Relaxed point defects in FeGeSi30 (P1)

Each is one defect in a periodic cell, named by the atoms that it adds and removes. Nearby atoms may have rearranged, and its site needn't be the most stable one. Unless it was free, the lattice is the bulk crystal's, which may come from another functional.

One interstitial Ag atom (AgFe2Ge2Si60, charge +1), loosely relaxed in r2SCAN:
65
Lattice="5.1526 -2.0226 -8.5232 5.155 -8.7595 -0.0009 -12.0228 -8.759 -0.0014" pbc="T T T"
Fe 1.731 -10.783 -8.514
Si 2.537 -8.694 -8.516
Si -5.255 -12.256 -8.069
Si 2.594 -14.455 -8.012
Si 3.379 -12.235 -8.037
Si 5.982 -5.717 -7.991
Si -1.697 -9.408 -7.47
Si 6.867 -9.408 -7.472
Si -0.858 -7.22 -7.466
Si 7.718 -7.224 -7.469
Si 8.639 -10.911 -7.055
Ge -0.83 -13.105 -6.953
Si 0.089 -10.877 -7
Ge 2.577 -4.381 -6.941
Si 0.042 -16.75 -6.39
Si 0.93 -14.595 -6.393
Ag -6.003 -10.31 -6.387
Si 3.422 -8.116 -6.394
Si 4.301 -5.93 -6.386
Si 4.274 -11.786 -5.886
Si 5.153 -9.614 -5.86
Si -4.201 -11.88 -5.827
Si -3.379 -9.601 -5.83
Si -3.45 -15.521 -5.33
Si -2.516 -13.378 -5.288
Si -0.01 -6.735 -5.332
Si 0.822 -4.542 -5.32
Si 0.864 -10.437 -4.815
Si 1.708 -8.25 -4.794
Si -7.819 -10.467 -4.713
Si -6.876 -8.239 -4.744
Si 2.571 -11.957 -4.283
Si -6.012 -12.004 -4.22
Si -3.426 -5.393 -4.232
Si 5.141 -5.426 -4.249
Si -5.153 -15.679 -3.722
Si -2.571 -9.095 -3.68
Si 5.992 -9.094 -3.725
Si -1.712 -6.913 -3.725
Si -1.714 -12.808 -3.166
Si -0.861 -10.618 -3.215
Si 1.676 -4.072 -3.185
Si 2.485 -1.875 -3.144
Si 2.55 -7.74 -2.658
Si -5.154 -5.568 -2.653
Si 3.415 -5.566 -2.666
Si -5.991 -7.755 -2.619
Si -5.141 -11.449 -2.103
Si 4.254 -9.273 -2.149
Si -1.731 -2.718 -2.133
Si -4.258 -9.252 -2.019
Si -4.301 -15.188 -1.592
Si -3.447 -12.988 -1.585
Si -0.887 -6.437 -1.581
Si -0.031 -4.242 -1.583
Si -8.599 -10.106 -1.058
Si -0.013 -10.113 -1.082
Si -7.733 -7.923 -1.059
Si 0.844 -7.927 -1.069
Si -6.887 -11.657 -0.559
Si 1.695 -11.658 -0.569
Si -7.75 -13.841 -0.536
Si -4.298 -5.09 -0.526
Fe 5.09 -8.791 -0.144
Si -6.069 -15.438 -0.048

One interstitial Ag atom (AgFe2Ge2Si60, charge -1), loosely relaxed in r2SCAN:
65
Lattice="5.1526 -2.0226 -8.5232 5.155 -8.7595 -0.0009 -12.0228 -8.759 -0.0014" pbc="T T T"
Si -0.895 -17.577 -8.515
Fe 5.13 -2.154 -8.307
Si -5.137 -12.246 -8.103
Si 2.557 -14.465 -8.02
Si 3.375 -12.25 -8.031
Si 6.044 -5.694 -8.01
Si -1.701 -9.421 -7.47
Si -0.878 -7.218 -7.487
Si -4.298 -15.978 -7.426
Si 6.647 -9.411 -7.271
Ge -0.826 -13.125 -6.958
Si 0.097 -10.893 -7.014
Si 8.495 -10.826 -6.931
Ge 2.586 -4.353 -6.944
Si 0.883 -14.695 -6.401
Si -5.149 -8.128 -6.426
Si 3.344 -8.05 -6.392
Si 4.331 -5.9 -6.411
Si -4.273 -11.81 -5.931
Si 4.246 -11.783 -5.869
Si -3.42 -9.622 -5.853
Si 4.961 -9.562 -5.709
Si -3.4 -15.515 -5.308
Si -2.579 -13.311 -5.327
Si -0.084 -6.696 -5.339
Si 0.823 -4.532 -5.323
Si -7.706 -10.446 -4.828
Si 0.858 -10.438 -4.828
Si -6.828 -8.273 -4.785
Si 1.608 -8.218 -4.844
Si -6.829 -14.17 -4.276
Si 1.692 -14.148 -4.254
Si -5.984 -11.965 -4.326
Si 2.564 -11.959 -4.256
Si -5.123 -15.694 -3.718
Si -2.572 -9.099 -3.714
Si -1.756 -6.898 -3.723
Si 6.007 -9.113 -3.646
Si -1.725 -12.813 -3.199
Si -0.864 -10.621 -3.223
Si 1.723 -4.064 -3.2
Si 2.596 -1.872 -3.23
Si 2.615 -7.853 -2.776
Si -0.015 -14.322 -2.667
Si 3.463 -5.575 -2.698
Si -5.985 -7.757 -2.644
Si -5.113 -11.457 -2.18
Si -1.68 -2.688 -2.127
Si -4.243 -9.253 -2.039
Si 4.421 -9.276 -1.899
Si -4.311 -15.195 -1.568
Si -3.448 -13.001 -1.613
Si -0.874 -6.429 -1.599
Si 0.008 -4.241 -1.589
Si -8.55 -10.117 -1.11
Si -0.011 -10.141 -1.081
Si 0.821 -7.952 -1.054
Si -7.721 -7.921 -1.078
Si -6.826 -11.579 -0.61
Si -3.426 -2.903 -0.572
Si -7.606 -13.767 -0.524
Ag 3.297 -7.233 -0.481
Si -4.297 -5.085 -0.54
Fe -3.414 -8.77 -0.007
Si -2.615 -6.677 -0.01

One interstitial Ag atom (AgFe2Ge2Si60, atomic moments summing to 1.1 μB), relaxed in r2SCAN:
65
Lattice="5.1526 -2.0226 -8.5232 5.155 -8.7595 -0.0009 -12.0228 -8.759 -0.0014" pbc="T T T"
Si 2.539 -8.709 -8.516
Si 2.59 -14.445 -8.013
Si -5.24 -12.25 -7.997
Si 3.375 -12.223 -8.044
Si 5.986 -5.712 -7.992
Si -1.694 -9.408 -7.475
Si 6.887 -9.422 -7.485
Si -0.862 -7.213 -7.472
Si 7.718 -7.226 -7.476
Si 0.1 -10.875 -7.011
Si 8.659 -10.907 -7.003
Ge -0.831 -13.103 -6.947
Ge 2.582 -4.374 -6.944
Si 0.046 -16.729 -6.418
Si 0.936 -14.588 -6.38
Ag -5.991 -10.284 -6.357
Si 3.425 -8.123 -6.399
Si 4.299 -5.936 -6.392
Si 4.273 -11.783 -5.89
Si 5.166 -9.616 -5.882
Si -4.198 -11.905 -5.814
Si -3.383 -9.606 -5.839
Si -3.451 -15.52 -5.334
Si -2.505 -13.378 -5.263
Si -0.018 -6.731 -5.339
Si 0.822 -4.538 -5.322
Si 0.863 -10.438 -4.821
Si -6.878 -8.241 -4.757
Si 1.697 -8.248 -4.816
Si -7.848 -10.475 -4.702
Si 2.571 -11.957 -4.283
Si 5.136 -5.432 -4.251
Si -6.024 -12.007 -4.22
Si -3.424 -5.388 -4.229
Si -5.158 -15.691 -3.727
Si -2.573 -9.099 -3.693
Si 5.971 -9.102 -3.738
Si -1.712 -6.914 -3.722
Si -0.859 -10.619 -3.216
Si 1.675 -4.064 -3.182
Si -1.704 -12.815 -3.148
Si 2.474 -1.859 -3.115
Si 2.551 -7.755 -2.693
Si 3.407 -5.574 -2.669
Si -5.997 -7.758 -2.63
Si -5.144 -5.573 -2.64
Si 3.428 -11.453 -2.158
Si -5.153 -11.458 -2.103
Si -4.271 -9.262 -2.051
Si 4.259 -9.251 -2.148
Si -4.315 -15.194 -1.591
Si -3.454 -12.994 -1.582
Si -0.88 -6.436 -1.579
Si -0.04 -4.229 -1.585
Si -0.007 -10.107 -1.085
Si -7.737 -7.926 -1.063
Si 0.863 -7.924 -1.084
Si -8.621 -10.105 -1.028
Si -6.898 -11.656 -0.553
Si 1.708 -11.652 -0.577
Si -7.742 -13.85 -0.54
Si -4.285 -5.09 -0.519
Fe 5.094 -8.805 -0.124
Si -6.063 -15.44 -0.023
Fe -3.432 -8.769 -0.022

One interstitial Cl atom (ClFe2Ge2Si60, charge -1), relaxed in r2SCAN:
65
Lattice="5.1526 -2.0226 -8.5232 5.155 -8.7595 -0.0009 -12.0228 -8.759 -0.0014" pbc="T T T"
Si 2.541 -8.703 -8.516
Si 2.587 -14.449 -7.989
Si -5.16 -12.335 -8.025
Si 3.373 -12.227 -8.046
Si 5.989 -5.747 -8.001
Si -4.289 -15.996 -7.456
Si 6.842 -9.413 -7.489
Si -0.856 -7.214 -7.463
Si -1.698 -9.406 -7.439
Si 0.091 -10.885 -7.005
Si 8.573 -10.916 -6.998
Ge -0.834 -13.118 -6.925
Ge 2.567 -4.397 -6.946
Cl -6.104 -10.375 -6.682
Si 0.026 -16.78 -6.401
Si 0.916 -14.631 -6.372
Si 3.42 -8.116 -6.392
Si 4.312 -5.927 -6.377
Si 4.265 -11.782 -5.893
Si 5.152 -9.611 -5.856
Si -4.235 -11.865 -5.832
Si -3.4 -9.607 -5.809
Si -3.424 -15.509 -5.311
Si -2.54 -13.341 -5.264
Si -0.016 -6.737 -5.324
Si 0.813 -4.54 -5.318
Si -7.813 -10.461 -4.757
Si 0.869 -10.441 -4.82
Si 1.704 -8.248 -4.796
Si -6.873 -8.255 -4.746
Si 2.578 -11.956 -4.269
Si -6.017 -11.983 -4.219
Si -3.428 -5.382 -4.237
Si 5.152 -5.415 -4.229
Si -5.152 -15.699 -3.736
Si -2.567 -9.097 -3.677
Si 5.963 -9.109 -3.71
Si -1.723 -6.911 -3.72
Si -1.695 -12.813 -3.156
Si -0.85 -10.617 -3.208
Si 1.676 -4.048 -3.187
Si 2.511 -1.853 -3.171
Si 2.572 -7.772 -2.674
Si 3.391 -5.576 -2.681
Si -6.011 -7.752 -2.615
Si -5.145 -5.573 -2.64
Si 3.44 -11.432 -2.151
Si -5.144 -11.472 -2.094
Si -4.273 -9.259 -2.028
Si 4.3 -9.238 -2.046
Si -4.291 -15.18 -1.619
Si -3.427 -12.983 -1.576
Si -0.889 -6.427 -1.591
Si -0.04 -4.231 -1.593
Si -8.606 -10.119 -1.076
Si -0.001 -10.109 -1.076
Si 0.85 -7.915 -1.093
Si -7.741 -7.926 -1.034
Si -7.768 -13.828 -0.564
Si -3.441 -2.9 -0.577
Si -6.891 -11.649 -0.547
Si -4.285 -5.089 -0.522
Si -6.035 -15.338 -0.06
Fe -3.433 -8.764 -0.007
Fe 5.156 -8.771 -0.039

One interstitial Cl atom (ClFe2Ge2Si60, charge +1, atomic moments summing to 1.9 μB), loosely relaxed in r2SCAN:
65
Lattice="5.1526 -2.0226 -8.5232 5.155 -8.7595 -0.0009 -12.0228 -8.759 -0.0014" pbc="T T T"
Si -0.909 -17.437 -8.496
Fe 1.7 -11.134 -8.507
Fe -6.844 -10.785 -8.484
Si 2.781 -8.982 -8.504
Si 1.798 -13.52 -8.205
Cl 3.906 -14.456 -8.002
Si -5.213 -12.236 -8.005
Si 3.765 -11.738 -8.026
Si 6.021 -5.704 -7.994
Si 6.901 -9.4 -7.46
Si -4.29 -15.971 -7.447
Si -1.792 -9.459 -7.413
Si -0.43 -7.597 -7.321
Si -0.043 -10.958 -7.007
Si 8.658 -10.889 -7.018
Ge 2.64 -4.392 -6.941
Ge -1.046 -13.111 -6.843
Si -0.003 -16.796 -6.402
Si 0.786 -14.558 -6.356
Si 3.499 -8.159 -6.399
Si 4.337 -5.965 -6.398
Si -4.36 -11.734 -5.85
Si 4.413 -11.759 -5.774
Si -3.483 -9.557 -5.769
Si 5.251 -9.576 -5.771
Si -3.479 -15.482 -5.292
Si 0.908 -4.595 -5.304
Si -2.724 -13.279 -5.194
Si 0.114 -6.822 -5.193
Si 0.883 -10.473 -4.852
Si -7.769 -10.384 -4.859
Si -1.732 -16.962 -4.802
Si 1.836 -8.329 -4.736
Si -6.137 -11.944 -4.371
Si 2.608 -11.958 -4.281
Si 5.159 -5.412 -4.277
Si -3.42 -5.376 -4.24
Si -5.141 -15.633 -3.665
Si -1.717 -6.934 -3.702
Si -2.596 -9.107 -3.614
Si 6.072 -9.072 -3.64
Si -9.428 -10.612 -3.206
Si -0.844 -10.613 -3.208
Si 1.764 -4.061 -3.185
Si -1.745 -12.779 -3.093
Si -6.05 -7.732 -2.657
Si 3.478 -5.571 -2.667
Si 2.734 -7.784 -2.64
Si -5.146 -5.581 -2.619
Si -5.357 -11.439 -2.262
Si -4.428 -9.301 -2.068
Si -1.641 -2.726 -2.139
Si 4.408 -9.287 -1.988
Si -3.625 -12.829 -1.633
Si -0.754 -6.467 -1.606
Si 0.051 -4.248 -1.596
Si -4.322 -15.095 -1.524
Si 0.216 -10.132 -1.156
Si -8.625 -10.071 -1.067
Si -7.765 -7.87 -1.057
Si 1.002 -7.922 -1.106
Si -3.331 -3.02 -0.556
Si -7.745 -13.839 -0.52
Si -6.947 -11.641 -0.538
Si -4.031 -5.334 -0.543

One interstitial Cl atom (ClFe2Ge2Si60, atomic moments summing to 1.1 μB), loosely relaxed in r2SCAN:
65
Lattice="5.1526 -2.0226 -8.5232 5.155 -8.7595 -0.0009 -12.0228 -8.759 -0.0014" pbc="T T T"
Si 2.57 -14.488 -8.002
Si 3.368 -12.275 -8.038
Si 5.961 -5.873 -7.918
Si -5.488 -12.394 -7.534
Si -1.763 -9.459 -7.475
Si 6.971 -9.544 -7.533
Si -0.872 -7.266 -7.487
Si 7.754 -7.336 -7.456
Si 3.711 -2.19 -7.096
Si 0.075 -10.911 -7.026
Ge 2.6 -4.368 -6.946
Ge -0.74 -13.177 -6.818
Si 3.365 -8.186 -6.484
Si -5.16 -8.165 -6.406
Si 4.233 -6.011 -6.366
Si 0.953 -14.76 -6.333
Si 5.129 -9.65 -6.074
Si 4.263 -11.816 -5.898
Si -3.431 -9.627 -5.804
Si -4.266 -11.815 -5.682
Si -0.001 -6.756 -5.356
Si -3.436 -15.545 -5.328
Si -2.577 -13.367 -5.275
Si 0.841 -4.549 -5.314
Si 0.848 -10.46 -4.831
Si -7.772 -10.441 -4.828
Si -6.861 -8.287 -4.788
Si 1.708 -8.289 -4.833
Si 2.566 -11.975 -4.274
Si 5.116 -5.421 -4.26
Si -6.092 -11.97 -4.21
Si -3.407 -5.438 -4.206
Si 5.854 -9.07 -3.988
Si -5.181 -15.684 -3.764
Si -2.586 -9.098 -3.673
Si -1.675 -6.932 -3.712
Si 2.391 -1.743 -3.353
Si -1.699 -12.814 -3.189
Si -0.869 -10.628 -3.224
Si 1.694 -4.004 -3.172
Si 2.58 -7.765 -2.722
Si -5.181 -5.6 -2.657
Si 3.416 -5.562 -2.654
Si -6.081 -7.78 -2.628
Si 4.362 -9.215 -2.209
Si -5.159 -11.419 -2.126
Si 3.446 -11.427 -2.139
Si -4.309 -9.222 -2.018
Si -4.334 -15.047 -1.632
Si -3.437 -12.915 -1.618
Si -0.835 -6.435 -1.586
Si -0.02 -4.209 -1.573
Si -9.806 -9.256 -1.316
Si -0.019 -10.128 -1.094
Si 0.897 -7.956 -1.116
Si -7.872 -7.861 -1.081
Si -4.311 -5.097 -0.553
Si -3.447 -2.898 -0.573
Si -7.658 -14.113 -0.498
Si -6.539 -12.052 -0.378
Cl -8.527 -11.184 -0.419
Fe -11.767 -8.991 -0.204
Si -2.642 -6.693 -0.076
Si -5.951 -15.62 -0.018
Fe -3.433 -8.788 -0.011

One interstitial S atom (Fe2Ge2SSi60, charge -2), relaxed in r2SCAN:
65
Lattice="5.1526 -2.0226 -8.5232 5.155 -8.7595 -0.0009 -12.0228 -8.759 -0.0014" pbc="T T T"
Si -0.844 -17.431 -8.522
Fe -6.818 -10.815 -8.496
Si 2.51 -8.706 -8.506
Si 2.549 -14.452 -8.002
Si -5.205 -12.242 -8.034
Si 3.327 -12.216 -8.027
Si 6.033 -5.7 -7.981
Si -1.71 -9.413 -7.468
Si -0.887 -7.208 -7.468
Si 6.824 -9.452 -7.397
Si 7.706 -7.234 -7.449
Ge -0.845 -13.112 -6.956
Si 0.103 -10.881 -7.005
Ge 2.571 -4.387 -6.933
Si 3.502 -2.177 -6.946
Si 0.866 -14.685 -6.392
Si -5.152 -8.116 -6.394
Si 3.383 -8.104 -6.378
Si 4.311 -5.935 -6.405
Si -4.283 -11.821 -5.903
Si 4.244 -11.775 -5.877
Si -3.43 -9.631 -5.854
Si 5.085 -9.595 -5.819
Si -3.443 -15.494 -5.327
Si -2.585 -13.304 -5.308
Si -0.047 -6.719 -5.328
Si 0.8 -4.53 -5.321
Si -7.708 -10.452 -4.798
Si 0.862 -10.421 -4.819
Si -6.872 -8.257 -4.791
Si 1.665 -8.223 -4.796
Si 1.703 -14.153 -4.255
Si -5.983 -11.962 -4.29
Si 2.559 -11.956 -4.262
Si 5.143 -5.389 -4.268
Si -5.159 -15.668 -3.725
Si -2.578 -9.102 -3.722
Si 6.008 -9.101 -3.701
Si -1.742 -6.907 -3.723
Si -1.714 -12.812 -3.193
Si -0.866 -10.619 -3.22
Si 1.682 -4.031 -3.202
Si 2.573 -1.848 -3.205
Si -6.004 -7.763 -2.652
Si 2.574 -7.773 -2.666
Si -5.164 -5.57 -2.661
Si 3.412 -5.537 -2.676
Si -5.128 -11.459 -2.145
Si -4.261 -9.259 -2.078
Si -1.716 -2.703 -2.124
Si 4.352 -9.289 -2.048
Si -4.287 -15.176 -1.598
Si -3.438 -12.98 -1.603
Si -0.909 -6.428 -1.581
Si -0.015 -4.233 -1.571
Si -8.599 -10.115 -1.063
Si -0.047 -10.11 -1.076
Si -7.734 -7.931 -1.076
Si 0.813 -7.923 -1.058
Si -6.871 -11.602 -0.597
Si 1.688 -11.645 -0.568
Si -7.697 -13.794 -0.524
Si -4.311 -5.084 -0.526
S 3.714 -7.529 -0.413
Fe -3.459 -8.762 -0.038

One interstitial S atom (Fe2Ge2SSi60, atomic moments summing to 1.8 μB), loosely relaxed in r2SCAN:
65
Lattice="5.1526 -2.0226 -8.5232 5.155 -8.7595 -0.0009 -12.0228 -8.759 -0.0014" pbc="T T T"
Si -0.901 -17.443 -8.484
Fe 1.759 -11.217 -8.465
Fe -6.855 -10.781 -8.488
Si 2.71 -9.035 -8.5
S 3.933 -14.365 -8.258
Si 1.845 -13.642 -8.223
Si -5.22 -12.229 -8.006
Si 3.808 -12.03 -7.973
Si 6.02 -5.701 -7.985
Si 6.887 -9.396 -7.47
Si -4.288 -15.971 -7.438
Si -1.756 -9.406 -7.408
Si -0.517 -7.425 -7.336
Si -0.001 -10.921 -7.018
Si 8.641 -10.887 -7.026
Ge -1.018 -13.088 -6.86
Ge 2.621 -4.389 -6.94
Si 0.008 -16.805 -6.386
Si 3.465 -8.16 -6.421
Si 4.323 -5.967 -6.402
Si 0.787 -14.566 -6.349
Si -4.356 -11.732 -5.856
Si -3.46 -9.564 -5.771
Si 5.224 -9.577 -5.789
Si 4.417 -11.767 -5.742
Si -3.452 -15.475 -5.292
Si 0.916 -4.581 -5.265
Si -2.702 -13.264 -5.209
Si 0.093 -6.787 -5.189
Si -7.781 -10.382 -4.871
Si -1.715 -16.972 -4.779
Si 0.884 -10.464 -4.841
Si 1.816 -8.307 -4.741
Si -6.144 -11.934 -4.386
Si 2.606 -11.959 -4.259
Si 5.164 -5.407 -4.287
Si -3.427 -5.382 -4.228
Si -5.138 -15.641 -3.687
Si 6.054 -9.07 -3.66
Si -1.718 -6.925 -3.682
Si -2.598 -9.105 -3.601
Si -9.435 -10.6 -3.208
Si -0.84 -10.613 -3.197
Si 1.779 -4.056 -3.159
Si -1.758 -12.785 -3.085
Si 3.501 -5.555 -2.66
Si 2.727 -7.753 -2.648
Si -6.023 -7.737 -2.629
Si -5.147 -5.569 -2.6
Si -5.372 -11.436 -2.278
Si -1.628 -2.72 -2.124
Si -4.398 -9.318 -2.009
Si 4.394 -9.269 -1.997
Si -3.67 -12.863 -1.668
Si -0.796 -6.467 -1.571
Si 0.051 -4.256 -1.585
Si -4.333 -15.123 -1.541
Si 0.244 -10.104 -1.161
Si -8.632 -10.062 -1.067
Si 0.994 -7.894 -1.12
Si -7.756 -7.867 -1.038
Si -3.335 -3.016 -0.565
Si -7.734 -13.841 -0.507
Si -6.953 -11.635 -0.543
Si -4.037 -5.324 -0.512

One interstitial S atom (Fe2Ge2SSi60, charge +2, atomic moments summing to 2.1 μB), loosely relaxed in r2SCAN:
65
Lattice="5.1526 -2.0226 -8.5232 5.155 -8.7595 -0.0009 -12.0228 -8.759 -0.0014" pbc="T T T"
Fe 1.262 -11.916 -8.477
S 3.158 -8.451 -8.409
Si 2.505 -14.341 -7.991
Si -5.185 -12.174 -8.039
Si 3.512 -12.195 -7.981
Si 6.067 -5.638 -7.993
Si -4.253 -15.93 -7.478
Si 6.973 -9.379 -7.465
Si -1.823 -9.307 -7.423
Si -0.961 -7.132 -7.383
Si 8.72 -10.9 -7.022
Ge 2.609 -4.37 -6.955
Ge -0.842 -13.031 -6.93
Si -0.012 -10.71 -6.867
Si -0.031 -16.786 -6.404
Si 4.413 -5.808 -6.353
Si 0.86 -14.604 -6.349
Si 3.661 -8.014 -6.247
Si -4.329 -11.692 -5.888
Si 4.322 -11.723 -5.83
Si 5.298 -9.596 -5.8
Si -3.493 -9.52 -5.825
Si -3.437 -15.409 -5.346
Si -2.632 -13.195 -5.335
Si 0.022 -6.653 -5.291
Si 0.885 -4.48 -5.304
Si -1.76 -16.959 -4.849
Si -7.708 -10.396 -4.846
Si 0.902 -10.367 -4.755
Si 1.767 -8.19 -4.825
Si -5.982 -11.85 -4.252
Si 2.604 -11.896 -4.251
Si -6.805 -14.058 -4.207
Si 1.732 -14.079 -4.226
Si -5.115 -15.604 -3.716
Si 6.088 -9.054 -3.663
Si -2.541 -9.031 -3.726
Si -1.709 -6.842 -3.676
Si -1.757 -12.694 -3.221
Si -9.379 -10.559 -3.204
Si -0.837 -10.541 -3.193
Si 1.776 -3.975 -3.194
Si -0.094 -14.263 -2.763
Si -6.069 -7.683 -2.741
Si 2.694 -7.721 -2.687
Si 3.474 -5.508 -2.661
Si -4.276 -9.085 -2.165
Si -5.126 -11.341 -2.096
Si -1.694 -2.699 -2.099
Si 4.373 -9.244 -2.035
Si -4.284 -15.115 -1.585
Si -3.443 -12.902 -1.597
Si -0.59 -6.392 -1.638
Si 0.081 -4.15 -1.592
Si 0.067 -10.14 -1.071
Si -8.562 -10.038 -1.067
Si 1.016 -7.972 -1.069
Si -7.706 -7.85 -1.067
Si -6.866 -11.583 -0.553
Si -4.543 -5.2 -0.562
Si -7.693 -13.792 -0.535
Si -3.434 -3.041 -0.543
Si -3.904 -7.639 -0.169
Fe -6.826 -17.48 -0.015
Si -6.018 -15.379 -0.007

One interstitial S atom (Fe2Ge2SSi60, charge -1, atomic moments summing to 1 μB), loosely relaxed in r2SCAN:
65
Lattice="5.1526 -2.0226 -8.5232 5.155 -8.7595 -0.0009 -12.0228 -8.759 -0.0014" pbc="T T T"
Si 2.518 -8.712 -8.515
Si -0.161 -17.907 -8.39
Fe -6.911 -10.769 -8.364
S -2.24 -17.378 -8.112
Si 3.346 -12.251 -8.061
Si -5.187 -12.157 -8.098
Si 2.577 -14.479 -8.023
Si 5.832 -5.553 -7.995
Si -1.697 -9.466 -7.491
Si -0.878 -7.265 -7.48
Si 7.468 -7.098 -7.463
Si 6.734 -9.368 -7.422
Si 8.433 -10.951 -7.083
Ge -0.85 -13.184 -6.962
Si 0.088 -10.94 -7.018
Ge 2.412 -4.393 -6.898
Si 0.921 -14.691 -6.395
Si 3.355 -8.085 -6.377
Si 4.191 -5.872 -6.383
Si -4.936 -8.154 -6.31
Si -4.277 -11.813 -5.914
Si 4.178 -11.762 -5.898
Si 5.053 -9.586 -5.819
Si -3.302 -9.678 -5.74
Si -3.46 -15.51 -5.394
Si -2.602 -13.33 -5.326
Si -0.08 -6.775 -5.312
Si 0.666 -4.56 -5.323
Si -1.7 -17.056 -4.914
Si -7.762 -10.477 -4.944
Si 0.836 -10.448 -4.83
Si 1.667 -8.254 -4.759
Si -6.031 -11.968 -4.349
Si 2.53 -11.949 -4.261
Si -3.441 -5.397 -4.251
Si 5.128 -5.403 -4.278
Si -5.179 -15.708 -3.777
Si 5.934 -9.12 -3.669
Si -1.757 -6.934 -3.698
Si -2.522 -9.148 -3.617
Si 1.607 -4.024 -3.254
Si 2.553 -1.859 -3.286
Si -1.699 -12.822 -3.217
Si -0.82 -10.647 -3.182
Si 3.312 -5.568 -2.785
Si -5.974 -7.819 -2.746
Si -5.176 -5.614 -2.694
Si 2.582 -7.799 -2.622
Si -5.154 -11.505 -2.189
Si 3.401 -11.414 -2.144
Si -4.276 -9.304 -2.052
Si 4.334 -9.246 -1.893
Si -4.185 -15.18 -1.723
Si -3.414 -12.981 -1.635
Si -0.898 -6.413 -1.581
Si -0.069 -4.194 -1.596
Si -8.582 -10.146 -1.143
Si -0.001 -10.122 -1.056
Si -7.669 -7.972 -1.141
Si 0.825 -7.91 -1.059
Si -8.128 -13.637 -0.659
Si -6.877 -11.666 -0.612
Si -4.327 -5.127 -0.559
Si -3.475 -2.936 -0.565
Fe -3.447 -8.788 -0.025

One interstitial S atom (Fe2Ge2SSi60, charge +1, atomic moments summing to 1.2 μB), loosely relaxed in r2SCAN:
65
Lattice="5.1526 -2.0226 -8.5232 5.155 -8.7595 -0.0009 -12.0228 -8.759 -0.0014" pbc="T T T"
Fe 5.039 -2.119 -8.478
Si -0.228 -17.957 -8.359
S -2.343 -17.521 -8.184
Si 3.345 -12.265 -8.07
Si -5.115 -12.105 -8.058
Si 2.579 -14.494 -8.017
Si 5.813 -5.499 -8.005
Si -1.682 -9.461 -7.484
Si -0.868 -7.262 -7.48
Si 7.468 -7.047 -7.452
Si 6.729 -9.328 -7.418
Si 0.089 -10.943 -7.017
Si 8.443 -10.88 -6.959
Ge -0.84 -13.184 -6.946
Ge 2.446 -4.374 -6.931
Si 0.916 -14.707 -6.404
Si 3.353 -8.074 -6.392
Si 4.2 -5.86 -6.38
Si -4.958 -8.179 -6.293
Si -4.255 -11.795 -5.862
Si 4.171 -11.762 -5.914
Si 5.035 -9.59 -5.826
Si -3.284 -9.665 -5.734
Si -3.451 -15.494 -5.386
Si -2.586 -13.328 -5.313
Si -0.065 -6.75 -5.327
Si 0.683 -4.527 -5.342
Si -1.703 -17.038 -4.884
Si -7.726 -10.457 -4.861
Si 0.821 -10.447 -4.831
Si 1.658 -8.255 -4.785
Si -6.014 -11.974 -4.316
Si 2.51 -11.959 -4.299
Si -3.443 -5.413 -4.253
Si 5.135 -5.396 -4.276
Si -5.172 -15.695 -3.777
Si 5.98 -9.109 -3.714
Si -1.732 -6.913 -3.697
Si -2.51 -9.127 -3.611
Si 1.609 -4.015 -3.263
Si 2.554 -1.866 -3.257
Si -1.712 -12.834 -3.195
Si -0.834 -10.651 -3.18
Si 3.313 -5.552 -2.797
Si -5.956 -7.804 -2.729
Si 2.534 -7.756 -2.651
Si -5.166 -5.602 -2.687
Si -5.139 -11.512 -2.165
Si 3.379 -11.465 -2.167
Si 4.261 -9.265 -2.09
Si -4.265 -9.303 -2.047
Si -4.201 -15.245 -1.699
Si -3.431 -13.021 -1.607
Si -0.889 -6.399 -1.571
Si -0.056 -4.183 -1.603
Si -8.541 -10.158 -1.137
Si -0.009 -10.116 -1.062
Si -7.642 -7.983 -1.127
Si 0.822 -7.909 -1.05
Si -8.137 -13.655 -0.656
Si -6.851 -11.699 -0.585
Si 1.671 -11.683 -0.577
Si -4.319 -5.12 -0.555
Fe -3.44 -8.787 -0.02
Si -2.632 -6.683 0
